Relaxed surfaces of LiMoO2 (P-1)

Miller indices refer to the conventional cell with roughly a = 5.5 Å, b = 5.7 Å, c = 5.7 Å, alpha = 60.8°, beta = 74.5°, gamma = 75.2°. A slab's termination, or an adsorbate's site, needn't be the most stable one. Unless it was free, the lattice is the bulk crystal's, which may come from another functional.

A (100) slab (12 Li, 12 Mo and 24 O atoms), relaxed in r2SCAN with the first 20 atoms held:
48
Lattice="5.6507 0 0 -2.8649 4.9837 0 0 0 30.1787" pbc="T T F"
Li -1.417 3.426 12.431
Li -0.049 0.885 12.455
Li 2.846 0.9 12.507
Li 1.35 3.343 12.531
O 2.817 4.191 13.61
O -0.081 4.302 13.703
O 4.245 1.693 13.847
O 1.36 1.776 13.984
Mo 2.908 2.72 15.092
Mo -0.135 2.786 15.125
Mo -1.577 4.941 15.086
Mo 1.466 4.875 15.053
O 2.836 0.902 16.195
O -0.049 0.985 16.332
O 1.413 3.359 16.476
O -1.486 3.47 16.569
Li -0.018 4.318 17.647
Li 1.35 1.777 17.672
Li 4.245 1.793 17.723
Li 2.748 4.236 17.748
Li -0.118 2.429 7.658
Li 1.399 0.113 7.757
O 1.394 3.247 8.399
O -1.467 3.412 8.472
O 2.83 0.79 8.683
O -0.019 0.892 8.739
Mo 0.075 3.978 9.847
Mo 2.66 4.036 9.837
Mo 1.509 1.831 9.901
Mo 4.109 1.885 9.902
O -1.437 4.982 10.973
O 4.212 0.088 11.108
O 0.005 2.459 11.27
O 2.776 2.594 11.347
O 1.42 0.084 18.831
O 4.191 0.219 18.909
O -0.016 2.59 19.07
O 2.769 2.679 19.206
Mo 0.087 0.793 20.276
Mo 2.688 0.846 20.278
Mo -1.329 3.626 20.342
Mo 1.256 3.683 20.332
O 4.215 1.785 21.44
O 1.366 1.887 21.496
O 2.798 4.249 21.707
O -0.062 4.414 21.78
Li 2.797 2.565 22.421
Li 4.314 0.248 22.521

A (111) slab (12 Li, 12 Mo and 24 O atoms), relaxed in r2SCAN:
48
Lattice="5.7485 0 0 -2.8556 6.1418 0 0 0 25.2669" pbc="T T F"
O -1.005 4.092 7.23
O 1.933 4.325 7.322
O 1.887 1.106 7.419
O 4.773 1.305 7.41
Li -2.436 5.915 7.37
Li 0.492 5.851 7.424
Mo 0.566 2.725 7.614
Mo 3.202 2.676 7.564
Mo -1.067 3.85 9.315
Mo 2.036 3.913 9.367
Li 1.905 0.802 9.479
Li 4.79 0.84 9.484
O 3.316 2.259 9.529
O 0.459 5.342 9.544
O -2.365 5.512 9.54
O 0.509 2.432 9.592
O 4.758 0.736 11.498
O -0.977 3.805 11.509
O 1.959 3.977 11.5
O 1.953 0.914 11.573
Li 0.47 2.311 11.571
Li 3.378 2.323 11.566
Mo 0.375 5.404 11.69
Mo -2.267 5.465 11.738
Mo 4.698 0.35 13.529
Mo 2.056 0.411 13.577
Li -0.948 3.492 13.701
Li 1.961 3.504 13.696
O 0.478 4.901 13.694
O 0.472 1.838 13.767
O 3.407 2.01 13.758
O -2.327 5.079 13.769
O 4.796 0.303 15.727
O 1.972 0.474 15.723
O 1.922 3.383 15.675
O -0.885 3.556 15.738
Li 0.525 5.013 15.787
Li 3.389 4.975 15.783
Mo 0.395 1.902 15.9
Mo 3.498 1.965 15.952
Mo -0.771 3.139 17.703
Mo 1.865 3.09 17.653
O 0.544 4.709 17.848
Li -0.916 6.106 17.843
O 0.498 1.49 17.945
O 3.406 4.51 17.857
Li 2.011 6.041 17.897
O 3.436 1.723 18.037

A (111) slab (20 Li, 20 Mo and 40 O atoms), relaxed in r2SCAN:
80
Lattice="5.7485 0 0 -2.8556 6.1418 0 0 0 33.5891" pbc="T T F"
O -1.101 4.042 7.174
O 1.837 4.274 7.266
Li -2.535 5.865 7.313
O 1.791 1.056 7.363
O 4.678 1.254 7.355
Li 0.39 5.797 7.368
Mo 3.106 2.625 7.508
Mo 0.47 2.674 7.559
Mo -1.163 3.799 9.259
Mo 1.941 3.862 9.311
Li 1.807 0.753 9.425
Li 4.691 0.788 9.428
O 3.221 2.208 9.473
O 0.414 2.382 9.536
O 0.363 5.291 9.49
O -2.461 5.461 9.486
O 4.663 0.684 11.443
O 1.864 3.926 11.443
O 1.857 0.861 11.517
Li 0.375 2.262 11.517
Li 3.281 2.276 11.513
O -1.073 3.754 11.454
Mo 0.279 5.351 11.634
Mo -2.363 5.413 11.683
Mo 4.603 0.298 13.473
Mo 1.96 0.359 13.522
O 0.383 4.848 13.641
O 0.376 1.79 13.715
O 3.312 1.962 13.709
Li -1.039 3.438 13.666
Li 1.863 3.445 13.669
O 3.325 5.025 13.714
O 4.695 0.245 15.664
O 1.881 0.418 15.658
O 1.825 3.323 15.658
O -0.98 3.5 15.731
Li 0.442 4.915 15.711
Li 3.292 4.909 15.708
Mo 0.298 1.846 15.851
Mo 3.404 1.908 15.9
Mo 1.766 2.936 17.689
Mo -0.876 2.998 17.738
O 0.402 1.344 17.858
O 3.345 1.522 17.931
O 3.289 4.426 17.931
O 0.475 4.599 17.925
Li -0.977 6.077 17.881
Li 1.873 6.071 17.878
Li 0.461 1.407 19.923
Li 3.307 1.4 19.92
O 1.859 2.882 19.88
O -0.954 3.055 19.874
O -1.01 5.961 19.875
O 1.932 6.138 19.948
Mo 0.568 4.546 20.116
Mo 3.211 4.485 20.067
Mo -1.071 5.573 21.906
Mo 2.035 5.635 21.955
O 3.307 0.918 22.146
O 0.495 1.091 22.136
Li -0.953 2.582 22.072
Li 1.889 2.568 22.076
O 3.313 3.983 22.072
O 0.508 4.16 22.146
O -0.992 2.462 24.053
O 1.95 2.636 24.116
O -0.973 5.525 24.103
O 1.951 5.695 24.099
Li 0.48 4.056 24.161
Li 3.363 4.092 24.164
Mo 0.585 1.045 24.33
Mo 3.23 0.982 24.278
Mo 4.7 2.17 26.03
Mo 2.064 2.22 26.081
O 0.493 3.59 26.235
O 3.379 3.789 26.226
Li 1.925 5.189 26.221
O 3.334 0.57 26.323
Li -0.898 5.121 26.276
O 0.523 0.803 26.415

A (1-20) slab (24 Li, 24 Mo and 48 O atoms), relaxed in r2SCAN with the first 32 atoms held:
96
Lattice="5.7094 0 0 0.0293 12.2944 0 0 0 25.4041" pbc="T T F"
O 0.814 1.848 11.521
Mo 5 6.265 11.476
O 3.691 11.09 11.513
Mo 5.284 0.168 11.629
O 3.651 4.692 11.64
O 0.821 7.794 11.647
Li 2.328 9.448 11.624
Li 5.156 9.373 11.647
Mo 2.083 0.208 11.682
Li 5.067 3.222 11.687
Li 2.239 3.297 11.665
O 0.865 4.876 11.664
O 3.745 7.978 11.671
O 3.705 1.58 11.798
Mo 2.396 6.405 11.835
O 0.872 10.822 11.79
Mo 0.752 1.423 13.569
O 5.152 6.248 13.606
O 2.305 9.299 13.614
O 2.282 2.952 13.74
Li 0.908 4.53 13.74
Li 3.79 4.606 13.717
Mo 1.065 7.62 13.722
O 5.141 12.143 13.733
O 2.327 0.033 13.757
O 5.206 3.136 13.764
Mo 3.573 7.659 13.775
Li 0.849 10.673 13.78
Li 3.73 10.749 13.757
Mo 3.857 1.562 13.928
O 2.334 5.98 13.883
O 5.195 9.031 13.891
O 3.604 11.543 7.315
O 3.537 5.09 7.396
O 0.703 5.399 7.412
Li 5.177 7.078 7.442
O 0.779 8.599 7.407
Li 5.118 0.715 7.526
Li 2.292 0.85 7.471
O 0.781 2.167 7.529
O 3.626 2.384 7.489
Li 2.288 6.87 7.503
O 0.785 11.287 7.513
Mo 1.966 3.773 7.639
O 3.626 8.225 7.65
Mo 2.408 9.904 7.585
Mo 4.862 9.936 7.583
Mo 5.131 3.748 7.655
O 5.126 6.642 9.415
Mo 3.563 11.154 9.407
O 5.053 0.368 9.546
Mo 0.703 5.009 9.509
Li 0.803 8.14 9.503
O 2.265 0.523 9.576
Li 0.821 1.91 9.553
Li 3.668 1.936 9.552
O 2.296 3.498 9.59
Mo 3.866 4.996 9.554
Li 3.643 8.019 9.573
O 2.251 9.522 9.601
O 5.077 9.674 9.584
O 5.152 3.351 9.659
O 2.275 6.405 9.688
Mo 0.946 11.226 9.711
O 0.873 1.422 15.716
O 3.705 4.476 15.745
Mo 2.231 8.896 15.693
Mo 4.991 2.831 15.85
O 0.852 4.33 15.814
O 0.882 7.305 15.828
O 3.809 10.448 15.82
O 0.926 10.6 15.803
Li 5.243 12.102 15.831
Mo 2.444 2.818 15.895
Li 2.326 5.917 15.851
Li 5.189 5.891 15.852
O 3.804 7.46 15.858
Li 2.374 11.982 15.901
O 3.731 1.185 15.989
Mo 5.323 8.967 15.997
Mo 3.726 4.079 17.749
Mo 1.182 4.055 17.765
Mo 0.769 10.218 17.819
Mo 4.024 10.185 17.821
O 5.26 11.897 17.754
Li 0.86 0.958 17.901
O 5.231 5.443 17.915
O 2.366 5.661 17.875
Li 0.856 6.977 17.933
Li 3.739 7.112 17.878
O 2.392 8.834 17.891
Li 3.68 0.749 17.962
O 2.445 2.429 17.992
O 5.32 2.737 18.008
O 2.398 11.523 17.997
O 5.282 8.578 18.089

A (10-2) slab (24 Li, 24 Mo and 48 O atoms), relaxed in r2SCAN with the first 32 atoms held:
96
Lattice="5.6507 0 0 -0.0675 12.4367 0 0 0 25.3318" pbc="T T F"
O 1.385 0.168 11.516
O 1.437 3.121 11.544
O 4.203 3.281 11.549
Mo 2.908 8.047 11.509
Mo 5.516 8.111 11.471
O 4.283 0.03 11.559
Li 5.602 4.836 11.613
Li 2.846 4.888 11.628
Li -0.018 11.061 11.559
Mo 5.54 1.677 11.732
O 4.245 6.443 11.693
O 1.36 6.604 11.697
O 1.413 9.556 11.726
O 4.165 9.695 11.683
Li 2.748 11.1 11.683
Mo 2.932 1.613 11.77
Mo 1.331 0.537 13.561
Mo 4.374 0.473 13.599
Li 1.448 3.486 13.649
O 0.031 4.892 13.649
O 2.784 5.03 13.606
O 2.836 7.983 13.634
O 5.602 8.143 13.639
Li 1.35 9.699 13.704
Li 4.245 9.75 13.719
O 2.879 1.982 13.816
O 5.631 2.12 13.773
Li 4.215 3.526 13.773
Mo 1.288 6.539 13.823
O -0.007 11.305 13.783
O 2.759 11.466 13.788
Mo 4.331 6.475 13.861
O 4.182 2.974 7.289
Li 2.847 1.232 7.411
O 1.414 2.799 7.357
O 4.209 5.809 7.416
O 1.366 5.995 7.436
O 4.201 12.077 7.423
Li 5.633 1.281 7.478
Li -0.007 7.446 7.466
Li 2.777 7.416 7.456
O 1.346 9.046 7.459
O 4.147 9.313 7.479
Mo 0.129 10.747 7.521
O 1.324 12.343 7.507
Mo 2.668 4.435 7.617
Mo 2.56 10.689 7.556
Mo 0.073 4.384 7.657
Mo 1.511 3.177 9.415
Mo 4.125 3.241 9.375
O 5.582 7.745 9.427
Li 4.219 0.005 9.483
Li 1.449 0.112 9.541
Li 4.237 6.219 9.452
O 2.831 7.624 9.462
O -0.036 10.732 9.53
O 2.855 1.571 9.58
O 5.619 1.72 9.59
O 0.017 4.698 9.644
O 2.774 4.834 9.603
Li 1.357 6.27 9.56
Mo 1.494 9.22 9.636
Mo 4.079 9.278 9.626
O 2.749 10.945 9.57
O 4.295 0.43 15.742
Mo 0.117 5.309 15.706
Mo 2.702 5.366 15.696
O 1.422 9.753 15.728
O 4.179 9.889 15.687
O 1.408 0.579 15.752
Li 2.815 2.038 15.791
Li 0.044 2.144 15.848
O 1.447 3.642 15.762
O 4.232 3.855 15.801
Li 2.839 8.316 15.772
O 4.265 6.842 15.905
O 1.366 6.963 15.87
Li -0.041 8.368 15.879
Mo 2.685 11.41 15.917
Mo 0.071 11.345 15.957
Mo 1.528 10.152 17.715
Mo 4.124 10.202 17.675
O 2.872 2.243 17.825
Mo 4.068 3.84 17.811
Mo 1.636 3.897 17.776
Li 1.417 0.917 17.92
Li 4.281 0.869 17.854
O -0.005 2.509 17.909
O 0.049 5.273 17.852
O 2.851 5.541 17.873
Li 4.204 7.14 17.866
Li 1.42 7.17 17.876
O 2.831 8.592 17.896
O -0.013 8.778 17.916
O 0.015 11.613 18.043
O 2.782 11.787 17.975

A (10-1) slab (16 Li, 16 Mo and 32 O atoms), relaxed in r2SCAN with the first 22 atoms held:
64
Lattice="5.6507 0 0 -1.4662 7.8577 0 0 0 27.7865" pbc="T T F"
O 2.879 0.77 11.935
O -0.019 0.915 11.93
Li 1.448 2.265 12.174
Li 4.215 2.27 12.304
O 0.031 3.62 12.548
O 2.784 3.765 12.543
Mo 4.331 5.09 13.173
Mo 1.288 5.162 13.154
O 2.836 6.603 13.356
O -0.049 6.757 13.403
Li 0.06 0.427 13.907
Li 2.816 0.381 13.879
O 1.459 1.909 14.383
O 4.225 2.062 14.43
Mo 0.122 3.504 14.633
Mo 2.73 3.576 14.613
O 4.278 4.901 15.243
O 1.379 5.046 15.239
Li 2.847 6.396 15.483
Li -0.037 6.401 15.613
O -0.002 0.038 15.852
O 1.43 7.751 15.856
Li 1.267 0.489 7.462
O 2.773 1.526 7.733
O -0.023 1.789 7.825
Mo 4.011 3.046 8.224
Mo 1.596 3.163 8.229
O 0.016 4.44 8.511
O 2.802 4.658 8.648
Li 1.371 5.928 9.014
Li 4.258 5.873 8.955
O -0.084 7.495 9.198
O 2.827 7.367 9.253
Mo 2.965 0.985 9.842
Mo -0.124 1.055 9.843
O 1.429 2.46 10.109
O 4.206 2.683 10.23
Li -0.046 4.161 10.562
Li 2.851 4.25 10.65
O 4.246 5.633 11.064
O 1.354 5.787 11.114
Mo 2.906 7.24 11.322
Mo -0.147 7.297 11.303
Mo 1.557 1.369 16.484
Mo 4.156 1.425 16.464
O 0.057 2.879 16.672
O 2.816 3.033 16.722
Li 4.21 4.416 17.136
Li 1.456 4.505 17.224
O 2.855 5.982 17.557
O -0.018 6.205 17.677
Mo 1.534 7.61 17.943
Mo 4.096 7.681 17.944
O 4.235 1.298 18.534
O 1.494 1.17 18.588
Li 0.039 2.738 18.773
Li 2.803 2.793 18.832
O 4.259 4.008 19.138
O 1.394 4.225 19.276
Mo -0.185 5.503 19.558
Mo 3.05 5.619 19.562
O 1.433 6.877 19.962
O 4.288 7.139 20.054
Li 1.609 0.318 20.324

A (232) slab (28 Li, 28 Mo and 56 O atoms), relaxed in r2SCAN:
112
Lattice="6.7732 0 0 -5.1184 12.6954 0 0 0 26.6289" pbc="T T F"
O 4.759 0.235 7.497
Mo 0.012 1.009 7.503
O 2.113 6.488 7.537
Li -2.262 12.463 7.747
Li 0.169 5.942 7.914
O -4.457 11.861 7.854
O -1.929 5.507 8.008
Mo 2.951 5.18 8.374
Mo 0.305 11.245 8.418
O 0.973 4.309 8.51
O -1.702 10.714 8.489
Li -1.029 3.867 8.641
Li -3.561 10.11 8.615
Mo 1.417 2.319 8.763
O 3.362 3.248 8.803
O 1.194 9.39 8.778
Li 4.278 1.398 9.118
O -0.597 1.996 9.127
Li 2.129 7.757 9.192
Mo -0.82 9.027 9.227
O -2.712 8.194 9.286
O 2.443 0.688 9.628
O -0.232 7.044 9.65
Mo 0.387 0.151 9.78
Mo -2.189 6.263 9.911
O 2.512 5.788 10.217
O 0.071 12.145 10.197
Li -1.952 11.594 10.297
Li 0.689 5.013 10.359
O -1.241 4.42 10.481
O -4.011 11.037 10.577
Mo 0.825 10.21 10.671
Mo 3.493 3.997 10.884
O -1.193 9.812 11.04
O 1.592 3.221 11.091
Li -0.455 2.691 11.158
Li -3.081 9.009 11.173
O 4.14 2.108 11.433
O 1.801 8.46 11.353
Mo -0.226 8.022 11.558
Mo 2.173 1.28 11.722
O 0.129 0.839 11.809
O -2.222 7.238 11.799
Li 4.988 0.332 11.965
Li 2.382 6.623 12.018
O -1.973 12.196 12.225
Mo -1.651 5.305 12.314
O 0.321 6.114 12.309
Mo -3.995 11.786 12.559
O 3.115 4.888 12.719
O 0.849 10.933 12.651
Li 1.225 4.095 12.924
Li -1.235 10.48 12.919
O -0.681 3.549 13.04
O -3.334 9.871 13.071
Mo 4.081 3.127 13.264
Mo 1.434 9.024 13.365
O 2.075 2.281 13.558
O -0.578 8.602 13.589
Li -0.024 1.672 13.71
Li -2.484 8.057 13.705
O 2.399 7.263 13.91
O 4.665 1.218 13.978
Mo 2.737 0.366 14.07
O -1.58 6.038 14.32
Mo 0.392 6.847 14.315
O -4.404 12.651 14.404
Li 3.132 5.528 14.611
Li 0.527 11.819 14.664
O 0.963 4.914 14.829
O -1.388 11.313 14.82
Mo -3.431 10.872 14.907
Mo -1.033 4.13 15.071
O 1.375 10.043 15.196
O 3.714 3.692 15.275
Li 1.822 3.142 15.456
O -2.85 8.93 15.538
Li -0.803 9.461 15.471
O -0.065 2.34 15.588
Mo 2.021 8.155 15.745
Mo 4.689 1.942 15.958
O 2.753 1.115 16.052
O -0.018 7.731 16.147
Li 0.693 0.558 16.331
Li -1.948 7.139 16.27
O 5.444 0.007 16.432
O 3.002 6.363 16.412
Mo 0.931 5.889 16.718
Mo -1.646 12.001 16.849
O -1.027 5.108 16.979
O -3.702 11.464 17.001
O 1.454 3.958 17.343
Mo -0.438 3.124 17.402
Li 3.386 4.395 17.437
O -0.661 10.155 17.502
Li 1.236 10.754 17.511
O 2.153 8.904 17.826
O 4.321 2.762 17.851
Mo -2.676 9.833 17.865
Li 2.302 2.042 18.014
Li -0.23 8.285 17.988
O 0.443 1.437 18.14
O -2.232 7.843 18.119
Mo 5.21 0.906 18.211
Mo 2.564 6.971 18.255
O 0.671 6.645 18.621
Li -1.428 6.209 18.715
O 3.198 0.29 18.775
Li -4.115 12.384 18.882
O 3.401 5.664 19.092
Mo -1.271 11.143 19.126
O 0.756 11.916 19.132

A (001) slab (12 Li, 12 Mo and 24 O atoms), relaxed in r2SCAN with the first 20 atoms held:
48
Lattice="5.4742 0 0 1.4438 5.4631 0 0 0 29.2186" pbc="T T F"
O 1.073 4.012 11.549
Li 1.959 2.313 12.104
Li 2.614 5.123 12.202
O 3.5 3.423 12.758
O 2.866 0.593 12.852
Mo 4.642 1.724 13.188
Mo 5.351 4.235 13.249
O 1.483 5.411 13.992
O 0.89 2.583 14.051
Li 2.001 0.887 14.613
Li 2.653 3.564 14.606
O 3.764 1.868 15.168
O 4.615 4.503 15.227
Mo 4.777 0.217 15.97
Mo 5.486 2.727 16.03
O 1.787 3.858 16.367
O 1.153 1.028 16.461
Li 3.483 4.791 17.016
Li 2.694 2.138 17.115
O 3.581 0.439 17.67
Li 1.381 2.593 7.565
O 2.039 0.889 7.863
O 3.044 3.434 7.905
Mo 3.734 1.638 8.497
Mo 4.551 4.767 8.557
O 5.524 2.893 9.003
O 4.903 0.06 9.163
Li 1.009 1.076 9.613
Li 1.916 3.914 9.626
O 3.569 4.886 10.338
O 3.1 2.04 10.376
Mo 4.698 3.217 11.023
Mo 3.947 0.227 11.095
O 5.731 1.378 11.454
O 4.397 3.073 17.765
Mo 6.181 4.224 18.124
Mo 5.43 1.234 18.196
O 1.553 2.411 18.842
O 2.529 5.028 18.88
Li 2.737 0.538 19.592
Li 3.644 3.375 19.606
O 5.225 4.391 20.055
O 4.603 1.558 20.216
Mo 0.919 2.813 20.722
Mo 1.546 5.148 20.662
O 1.61 1.017 21.314
O 2.614 3.562 21.355
Li 3.273 1.858 21.654

A (10-1) slab (32 Li, 32 Mo and 64 O atoms), relaxed in r2SCAN with the first 44 atoms held:
128
Lattice="5.6507 0 0 -2.9324 15.7155 0 0 0 27.8428" pbc="T T F"
O 2.879 0.77 11.963
O -0.019 0.915 11.958
O 1.413 8.628 11.963
O -1.486 8.773 11.958
Li 1.448 2.265 12.202
Li -0.018 10.123 12.202
Li 4.215 2.27 12.332
Li 2.748 10.128 12.332
O 0.031 3.62 12.576
O 2.784 3.765 12.571
O -1.435 11.478 12.576
O 1.317 11.623 12.571
Mo 4.331 5.09 13.201
Mo 1.288 5.162 13.182
Mo 2.865 12.947 13.201
Mo -0.178 13.019 13.182
O 2.836 6.603 13.384
O -0.049 6.757 13.431
O 1.37 14.461 13.384
O -1.515 14.614 13.431
Li 0.06 0.427 13.935
Li 2.816 0.381 13.907
Li 1.35 8.239 13.907
Li -1.406 8.285 13.935
O 1.459 1.909 14.411
O -0.007 9.767 14.411
O 4.225 2.062 14.459
O 2.759 9.92 14.459
Mo 2.73 3.576 14.641
Mo 1.264 11.434 14.641
Mo 0.122 3.504 14.661
Mo -1.344 11.362 14.661
O 4.278 4.901 15.271
O 1.379 5.046 15.267
O 2.811 12.758 15.271
O -0.087 12.903 15.267
Li 2.847 6.396 15.511
Li 1.38 14.253 15.511
Li -0.037 6.401 15.641
Li -1.504 14.258 15.641
O -0.002 0.038 15.88
O 1.43 7.751 15.885
O -1.468 7.896 15.88
O -0.036 15.608 15.885
Li 1.27 0.499 7.497
Li 2.913 8.177 7.466
O 1.397 9.282 7.69
O -1.513 9.559 7.723
O 2.778 1.534 7.776
O -0.026 1.792 7.861
Mo 4.013 3.066 8.24
Mo 1.599 3.181 8.25
Mo 0.078 10.765 8.335
Mo 2.564 10.798 8.352
O 0.02 4.447 8.547
O -1.464 12.156 8.501
O 2.807 4.687 8.649
O 1.327 12.362 8.733
Li 4.319 5.889 8.984
Li -0.066 13.678 9.023
Li 2.751 13.66 9.017
Li 1.349 5.951 9.065
O 2.899 7.426 9.235
O -1.555 15.334 9.226
O 0.047 7.479 9.344
O 1.355 15.196 9.282
Mo -1.389 9.026 9.824
Mo 1.547 8.964 9.788
Mo -0.128 1.04 9.867
Mo 2.957 0.962 9.87
O 1.428 2.443 10.123
O 4.197 2.67 10.241
O 0.041 10.541 10.332
O 2.844 10.589 10.318
Li -0.054 4.138 10.583
Li -1.444 12.011 10.63
Li 2.854 4.243 10.664
Li 1.366 12.066 10.703
O 4.248 5.607 11.055
O 2.783 13.492 11.097
O -0.115 13.644 11.145
O 1.363 5.824 11.162
Mo -1.611 15.154 11.328
Mo 2.94 7.235 11.363
Mo -0.224 7.283 11.373
Mo 1.439 15.092 11.352
Mo 1.555 1.37 16.515
Mo 4.156 1.432 16.491
Mo 0.168 9.24 16.47
Mo 2.655 9.288 16.48
O 0.06 2.879 16.698
O 2.812 3.031 16.745
O -1.419 10.699 16.681
O 1.347 10.917 16.787
Li 4.229 4.458 17.14
Li 1.389 4.512 17.213
Li 2.741 12.28 17.179
Li -0.002 12.385 17.26
O 2.751 5.934 17.524
O -0.097 5.982 17.511
O 1.398 13.854 17.601
O -1.484 14.081 17.72
Mo 1.333 7.497 18.019
Mo 0.073 15.483 17.976
Mo 2.638 15.562 17.972
Mo 4.048 7.559 18.055
O -0.103 9.044 18.498
O 1.5 1.19 18.617
O 4.24 1.328 18.561
O 2.696 9.097 18.608
Li 0.011 2.845 18.819
Li 2.844 2.863 18.826
Li -1.405 10.573 18.778
Li 1.276 10.635 18.859
O 4.268 4.161 19.11
O 2.788 11.836 19.194
O 1.408 4.367 19.341
O -0.075 12.076 19.295
Mo 3.031 5.725 19.49
Mo -0.134 5.758 19.507
Mo -1.654 13.342 19.593
Mo 1.582 13.457 19.603
O -0.03 14.731 19.982
O 1.458 6.964 20.12
O 2.817 14.989 20.067
O 4.198 7.242 20.153
Li 1.606 0.309 20.346
Li 2.682 8.346 20.376

A (10-1) slab (16 Li, 16 Mo and 32 O atoms), relaxed in r2SCAN with the first 24 atoms held:
64
Lattice="5.6507 0 0 -1.4662 7.8577 0 0 0 27.3387" pbc="T T F"
O 2.879 0.77 11.459
O -0.019 0.915 11.454
Li 1.448 2.265 11.698
Li 4.215 2.27 11.828
O 0.031 3.62 12.072
O 2.784 3.765 12.067
Mo 4.331 5.09 12.697
Mo 1.288 5.162 12.678
O 2.836 6.603 12.88
O -0.049 6.757 12.927
Li 0.06 0.427 13.431
Li 2.816 0.381 13.403
O 1.459 1.909 13.907
O 4.225 2.062 13.954
Mo 2.73 3.576 14.137
Mo 0.122 3.504 14.157
O 4.278 4.901 14.767
O 1.379 5.046 14.763
Li 2.847 6.396 15.007
Li -0.037 6.401 15.137
O -0.002 0.038 15.376
O 1.43 7.751 15.38
Mo 1.545 1.363 16.006
Mo 4.153 1.435 15.986
O 2.817 1.581 7.37
O -0.043 1.903 7.427
Mo 1.579 3.153 7.743
Mo 4.01 3.152 7.744
O -0.021 4.483 7.969
O 2.776 4.721 8.082
Li 1.33 6.019 8.332
Li 4.246 6.016 8.272
O 2.821 7.353 8.776
O -0.083 7.484 8.771
Mo -0.109 1.028 9.347
Mo 2.93 0.94 9.362
O 1.444 2.505 9.617
O 4.183 2.661 9.677
Li -0.048 4.233 10.048
Li 2.813 4.319 10.147
O 4.248 5.636 10.612
O 1.358 5.774 10.652
Mo 2.905 7.239 10.841
Mo -0.135 7.307 10.823
O 0.047 2.881 16.21
O 2.812 3.028 16.261
Li 1.439 4.54 16.739
Li 4.202 4.459 16.672
O 2.861 6.003 17.09
O -0.01 6.221 17.223
Mo 4.12 7.678 17.443
Mo 1.532 7.596 17.454
O 1.49 1.167 18.114
O 4.242 1.281 18.116
Li 0.057 2.754 18.25
Li 2.759 2.784 18.307
O 4.238 3.904 18.802
O 1.374 4.172 18.803
Mo -0.228 5.43 19.147
Mo 3.017 5.495 19.126
O 1.44 6.959 19.481
O 4.231 7.149 19.536
Li 1.53 0.275 19.796
Li 4.246 0.345 19.833

A (010) slab (12 Li, 12 Mo and 24 O atoms), relaxed in r2SCAN with the first 19 atoms held:
48
Lattice="5.4742 0 0 -1.5243 5.5022 0 0 0 28.6633" pbc="T T F"
O 3.828 3.388 11.618
Li 0.315 2.411 12.177
Li -0.515 5.116 12.167
O 1.181 4.115 12.708
O 2.079 1.474 12.803
Mo 3.8 0.316 13.181
Mo 2.957 3.305 13.567
O 4.679 2.148 13.945
O 4.052 5.008 14.04
Li 0.968 1.211 14.571
Li 0.274 4.008 14.58
O 2.929 0.233 15.13
O 1.815 2.924 15.277
Mo 3.666 2.121 15.781
Mo 3.011 4.542 15.845
O -0.613 3.738 16.348
O -0.203 0.927 16.496
Li 0.929 2.655 17.045
Li 0.235 5.452 17.054
Li -0.387 2.286 7.54
Li -1.051 4.88 7.516
O 1.134 1.128 7.81
O 0.616 3.914 7.913
Mo 2.229 2.716 8.303
Mo 2.907 0.349 8.633
O 3.175 4.685 9.016
O 4.057 1.986 9.196
Li 0.282 0.922 9.674
Li -0.53 3.688 9.733
O 1.522 2.724 10.287
O 0.349 5.367 10.385
Mo 2.217 4.6 10.878
Mo 3.085 1.498 10.967
O 4.937 0.705 11.462
O 2.772 1.635 17.633
O 1.88 4.412 17.59
Mo 3.682 3.498 18.089
Mo 4.456 0.515 18.415
O -0.082 2.366 18.861
O -0.689 5.155 18.875
Li 1.835 1.388 19.649
Li 0.966 3.976 20.039
O 2.846 3.107 20.052
O 3.35 0.214 20.155
Mo 3.692 4.986 20.547
Mo 4.496 1.883 20.576
O 0.72 1.084 21.196
O -0.461 3.68 21.299

A (001) slab (12 Li, 12 Mo and 24 O atoms), relaxed in r2SCAN with the first 20 atoms held:
48
Lattice="5.4742 0 0 1.4438 5.4631 0 0 0 28.7616" pbc="T T F"
O 5.737 1.38 11.553
O 1.073 4.012 11.647
Li 1.959 2.313 12.202
Li 2.614 5.123 12.301
O 3.5 3.423 12.856
O 2.866 0.593 12.95
Mo 4.642 1.724 13.287
Mo 5.351 4.235 13.347
O 0.89 2.583 14.149
O 1.483 5.411 14.09
Li 2.001 0.887 14.711
Li 2.653 3.564 14.704
O 3.764 1.868 15.266
O 4.615 4.503 15.325
Mo 4.777 0.217 16.068
Mo 5.486 2.727 16.129
O 1.787 3.858 16.465
O 1.153 1.028 16.559
Li 3.483 4.791 17.115
Li 2.694 2.138 17.213
Li 1.046 2.681 7.611
Li 1.758 5.29 7.581
O 1.867 0.943 7.74
O 2.782 3.602 7.958
Mo 3.582 1.72 8.44
Mo 4.421 4.865 8.421
O 5.331 2.949 9.138
O 4.773 0.134 9.256
Li 0.979 1.15 9.757
Li 1.915 3.894 9.812
O 3.103 2.035 10.449
O 3.657 4.85 10.412
Mo 4.693 3.208 11.145
Mo 3.962 0.248 11.218
O 3.589 0.448 17.752
O 4.39 3.063 17.862
Mo 6.143 4.218 18.196
Mo 5.426 1.242 18.264
O 1.539 2.444 18.987
O 2.433 5.024 19.012
Li 3.715 3.274 19.856
O 5.285 4.357 20.139
Li 2.984 0.607 20.314
O 4.757 1.521 20.297
Mo 1.616 5.104 20.829
Mo 0.959 2.755 20.864
O 1.555 0.928 21.488
O 2.622 3.531 21.485
